Fr4HgAsP (P21/m)

Fr4HgAsP was built from Fr4CdP2 (R-3m; itself a constructed crystal) by replacing Cd by Hg, then replacing 50% of the P by As in an ordered pattern.

How was it computed?
We optimised the atoms and lattice with plane-wave HSE06 in our DFT code, keeping the symmetry. For comparison we relaxed it with r2SCAN (our DFT code) and the machine-learned potential PET-MAD-S 1.6.

Computing times, on virtual CPUs of a shared AMD EPYC server
Method | k-points | One run
HSE06 (our DFT code) | 4×3×3 | 86 s on 8 CPUs
HSE06 (VASP) | 3×2×2 | not given
r2SCAN (our DFT code) | 4×3×3 | 2.9 min on 2 CPUs
r2SCAN+D4+SOC (our DFT code) | 4×3×3 | 2.4 min on 6 CPUs
SCAN+rVV10 (VASP) | 4×3×3 | not given
B3LYP (VASP) | 3×2×2 | not given
PET-MAD-S 1.6 | n/a | under 1 s on 1 CPU
One run is the wall time to compute the 14-atom cell from scratch, at fixed geometry with those k-points, plus any analysis of its bands, orbitals and charges, which differs between methods. Semilocal runs correct the energies, forces and stresses of HSE06 (VASP) for a coarse k-mesh, and a single run's time leaves them out.

Spin-orbit coupling is left out of the properties listed below, though the crystal holds Hg. The formation energy's elemental references include orthorhombic P.

Where are the atoms?
Monoclinic, P21/m (No. 11), with a = 10.401 Å, b = 6.403 Å, c = 11.086 Å, β = 110.8°
As 2e (0.2488, 1/4, 0.3334)
P 2e (0.7448, 1/4, 0.1653)
Hg 2e (0.9914, 1/4, 0.2476)
Fr 2e (0.6235, 1/4, 0.4542), 2e (0.3777, 1/4, 0.0391), 2e (0.1477, 3/4, 0.1306), 2e (0.1469, 1/4, 0.6343)

What does the calculation predict?
Property | HSE06 | r2SCAN | PET-MAD-S 1.6
Band gap (eV) | 0.77 | 0.54 | n/a
Formation energy (eV/atom) | −0.373 | −0.472 | −0.437
Volume per atom (Å³) | 49.30 | 48.84 | 46.81
Bulk modulus (GPa) | n/a | n/a | 15
Harmonic-mean electron mass (m_e) | n/a | 0.241 | n/a

In HSE06 the gap is indirect; the valence edge is mainly As p and P p. OptB88-vdW in the program VASP disagrees on the band gap, giving 0.09 eV. The hybrid B3LYP in the program VASP disagrees on the band gap, giving 1.14 eV.

What is known of its stability?
At 0 K, PET-MAD-S 1.6 finds no imaginary vibration in a supercell of 28 atoms.